Relaxed surfaces of SrLa2Te4 (I-42d)

Miller indices refer to the conventional cell with roughly a = 9.8 Å, c = 9.9 Å. A slab's termination, or an adsorbate's site, needn't be the most stable one. Unless it was free, the lattice is the bulk crystal's, which may come from another functional.

A (100) slab (12 La, 6 Sr and 24 Te atoms), relaxed in r2SCAN with the first 17 atoms held:
42
Lattice="9.807 0 0 0 9.8062 0 0 0 30.3506" pbc="T T F"
La 2.452 1.226 12.207
Te 1.713 4.352 12.724
Te 3.191 7.905 12.724
Sr 4.904 4.903 13.461
Sr 0 7.355 13.461
Te 8.094 4.352 14.199
Te 6.616 7.905 14.199
La 7.355 1.226 14.716
Te 0.738 0.551 15.174
Te 4.166 1.901 15.174
La 1.254 3.677 15.913
La 3.649 8.58 15.913
Te 4.166 5.454 16.652
Te 0.738 6.804 16.652
La 7.355 6.129 17.11
Te 8.094 3.002 17.627
Te 6.616 9.256 17.627
Te 7.645 1.858 8.018
Sr 0.294 0.055 8.744
Sr 4.678 2.368 8.741
Te 3.47 9.093 9.128
Te 1.591 3.103 9.192
Te 5.552 5.405 10.138
Te 9.131 6.866 10.069
La 2.442 6.098 10.153
La 8.4 3.591 10.662
La 6.251 8.543 10.956
Te 9.08 0.559 11.79
Te 5.619 1.825 11.802
Sr 4.962 2.462 18.407
Sr 0.075 9.709 18.404
Te 1.754 2.892 18.901
Te 3.209 9.05 19.411
La 2.329 5.949 19.615
Te 9.004 6.766 20.014
Te 5.546 5.519 20.242
La 6.429 8.623 20.675
La 8.311 3.665 20.836
Te 9.158 0.588 21.561
La 2.315 1.649 21.673
Te 5.522 1.773 21.653
Te 1.31 4.478 22.397

A (100) slab (12 La, 6 Sr and 24 Te atoms), relaxed in r2SCAN:
42
Lattice="9.807 0 0 0 9.8062 0 0 0 30.3506" pbc="T T F"
Sr 4.418 2.504 8.096
Te 1.418 3.302 8.438
Te 3.629 9.219 8.471
Te 5.552 5.383 9.334
La 2.408 6.28 9.409
Te 9.101 6.849 9.551
La 8.567 3.773 10.327
La 6.277 8.497 10.295
Te 9.057 0.596 10.957
Te 5.68 1.872 10.972
La 2.397 1.199 11.374
Te 1.762 4.338 12.033
Te 3.216 7.937 12.042
Sr 4.941 4.868 12.701
Sr 0.006 7.4 12.748
Te 8.136 4.369 13.464
Te 6.617 7.898 13.457
La 7.403 1.229 13.893
Te 0.768 0.557 14.417
Te 4.219 1.896 14.418
La 1.315 3.677 15.175
La 3.683 8.58 15.175
Te 4.219 5.459 15.933
Te 0.768 6.798 15.933
La 7.403 6.126 16.458
Te 8.136 2.986 16.886
Te 6.617 9.263 16.894
Sr 4.941 2.486 17.65
Sr 0.006 9.761 17.602
Te 1.762 3.017 18.318
Te 3.216 9.224 18.309
La 2.397 6.155 18.977
Te 5.68 5.483 19.379
Te 9.057 6.759 19.394
La 8.567 3.582 20.023
La 6.277 8.663 20.056
Te 9.101 0.506 20.799
La 2.408 1.075 20.941
Te 5.552 1.972 21.017
Te 1.418 4.053 21.913
Te 3.629 7.942 21.88
Sr 4.418 4.85 22.255

A (100) slab (12 La, 6 Sr and 24 Te atoms), relaxed in r2SCAN with the first 14 atoms held:
42
Lattice="9.807 0 0 0 9.8062 0 0 0 29.6129" pbc="T T F"
Sr 4.904 4.903 12.724
Sr 0 7.355 12.724
Te 8.094 4.352 13.461
Te 6.616 7.905 13.461
La 7.355 1.226 13.978
Te 0.738 0.551 14.436
Te 4.166 1.901 14.436
La 1.254 3.677 15.175
La 3.649 8.58 15.175
Te 4.166 5.454 15.914
Te 0.738 6.804 15.914
La 7.355 6.129 16.373
Te 8.094 3.002 16.889
Te 6.616 9.256 16.889
Te 1.235 3.247 8.013
Te 3.669 9.011 8.013
Sr 0.576 0.037 8.13
Sr 4.328 2.414 8.13
Te 5.579 5.309 9.263
La 2.452 6.129 9.295
Te 9.132 6.949 9.263
La 8.516 3.82 10.339
La 6.194 8.438 10.339
Te 9.09 0.678 10.929
Te 5.621 1.774 10.929
La 2.452 1.226 11.835
Te 1.695 4.341 11.845
Te 3.209 7.916 11.845
Sr 4.891 2.526 17.739
Sr 0.013 9.732 17.739
Te 1.722 3.115 18.293
Te 3.181 9.143 18.293
Te 5.668 5.516 19.292
Te 9.043 6.742 19.292
La 2.452 6.129 19.864
La 8.462 3.615 20.153
La 6.248 8.643 20.153
Te 9.114 0.498 20.83
Te 5.596 1.953 20.83
La 2.452 1.226 20.982
Te 1.262 4.074 21.996
Te 3.642 8.183 21.996

A (112) slab (12 La, 6 Sr and 24 Te atoms), relaxed in r2SCAN with the first 18 atoms held:
42
Lattice="8.4929 0 0 0 13.8692 0 0 0 27.3535" pbc="T T F"
Te 6.833 1.733 11.527
Te 2.587 8.669 11.527
Te 1.099 4.157 11.823
Te 5.346 6.245 11.823
Te 3.713 12.135 12.323
Te 7.96 12.136 12.323
La 1.433 0.847 12.886
La 5.68 9.555 12.886
Te 3.929 2.778 13.824
Te 8.176 7.624 13.824
La 7.062 4.314 13.864
La 2.816 6.088 13.864
Sr 5.663 0 14.376
Sr 1.417 10.402 14.376
Te 8.249 1.734 15.53
Te 4.003 8.667 15.53
Te 6.762 11.092 15.827
Te 2.515 13.18 15.827
Te 3.609 10.639 7.932
Te 7.855 13.632 7.932
Te 6.474 5.069 8.3
Te 2.228 5.333 8.3
La 0.082 2.778 8.962
La 4.328 7.624 8.962
La 1.257 11.599 9.691
La 5.503 12.673 9.691
Te 2.639 0.776 9.784
Te 6.886 9.626 9.784
Sr 4.251 3.567 10.252
Sr 0.005 6.835 10.252
Te 5.218 5.1 16.754
Te 0.972 5.302 16.754
La 2.894 2.418 16.889
La 7.14 7.984 16.889
La 4.219 11.211 17.764
La 8.466 13.061 17.764
Te 5.446 0.441 18.17
Te 1.2 9.961 18.17
Sr 7.36 3.163 18.285
Sr 3.113 7.239 18.285
Te 1.332 1.453 19.477
Te 5.578 8.949 19.477

A (211) slab (12 La, 6 Sr and 24 Te atoms), relaxed in r2SCAN with the first 18 atoms held:
42
Lattice="8.4929 0 0 -0.001 13.8686 0 0 0 27.6004" pbc="T T F"
Te 4.564 2.646 11.579
Te 0.318 9.579 11.58
Te 1.734 5.068 11.773
Te 5.907 7.067 11.824
Te 3.365 12.957 12.426
Te 7.611 12.958 12.428
Sr 1.416 1.734 12.902
La 5.678 10.382 12.89
Te 7.323 3.601 13.827
Te 3.148 8.536 13.774
La 4.23 5.222 13.914
Sr 0 6.935 13.903
La 5.646 0.867 14.38
La 1.432 11.269 14.427
Te 3.15 2.645 15.583
Te 7.395 9.58 15.583
Te 0.246 0.133 15.827
Te 4.565 12.003 15.777
Te 3.211 0.427 7.965
Te 4.841 5.671 8.442
Te 0.693 6.101 8.39
La 2.675 3.447 9.026
Sr 6.868 8.236 8.999
Te 4.433 10.445 9.64
Te 0.022 1.607 9.684
La 1.568 12.491 10.002
Sr 5.592 13.822 9.984
La 2.877 7.666 10.397
La 7.158 4.397 10.511
Te 6.051 6.136 16.298
Te 1.93 6.122 16.81
Sr 4.063 8.831 16.983
La 0.027 3.405 17.266
La 7.111 12.011 17.798
Sr 2.861 0 17.899
Te 5.969 1.322 17.93
Te 1.507 10.673 18.02
La 4.363 4.098 18.307
La 7.964 7.751 18.314
Te 5.88 9.751 19.541
Te 1.947 2.567 19.588
Te 7.09 5.044 19.716

A (321) slab (16 La, 8 Sr and 32 Te atoms), relaxed in r2SCAN with the first 27 atoms held:
56
Lattice="8.4929 0 0 -2.8326 21.1845 0 0 0 27.6695" pbc="T T F"
La 2.814 6.057 11.779
Te 4.491 8.846 11.753
Te 4.564 0.767 11.986
La 1.398 10.421 12.145
La 2.847 15.682 12.115
Te 0.533 18.299 12.146
Te 4.78 18.299 12.148
Sr 5.661 12.106 12.458
Te 1.734 3.109 12.635
Te 0.316 13.703 12.634
Te 5.907 5.063 13.062
Sr -1.417 20.807 13.113
Te 0.318 7.576 13.297
La -1.4 16.263 13.791
Te 7.323 1.28 14.374
La 2.813 19.676 14.401
Te 4.563 14.386 14.607
La 5.678 8.116 14.736
La 4.23 2.855 14.766
Te -0.881 10.734 14.769
Te 3.365 10.733 14.767
Sr 0 4.54 15.079
Te 3.148 6.137 15.255
Te 1.733 16.728 15.256
Sr 1.415 13.241 15.734
Te 5.906 18.681 15.683
Te 3.15 0.01 15.918
Te 0.411 20.564 8.019
Te 1.524 16.441 9.033
Te 4.809 4.467 9.509
Te 0.659 4.869 9.546
La 0.207 13.608 9.531
La 2.688 2.101 9.631
La -1.211 18.261 9.606
Te -0.803 10.575 9.931
Sr 2.771 19.596 9.871
Te 0.032 0.159 9.971
Sr 6.931 7.104 10.409
Te 3.078 12.683 10.464
Te 6.112 15.283 10.553
La 7.149 2.791 11.179
La 1.453 8.62 16.228
La 5.273 12.094 16.932
Te 7.526 6.909 17.176
Te -1.279 14.906 17.204
La 4.285 16.339 17.216
La 0.033 0.483 17.35
Te 2.094 3.182 17.579
Te 6.255 2.914 17.681
Sr 0.006 18.151 17.688
Te 4.2 9.053 17.935
Sr 4.612 5.736 18.115
Te 3.115 19.52 18.089
Te 3.137 13.715 18.501
La 4.033 0.897 18.729
Te -1.201 20.389 19.77
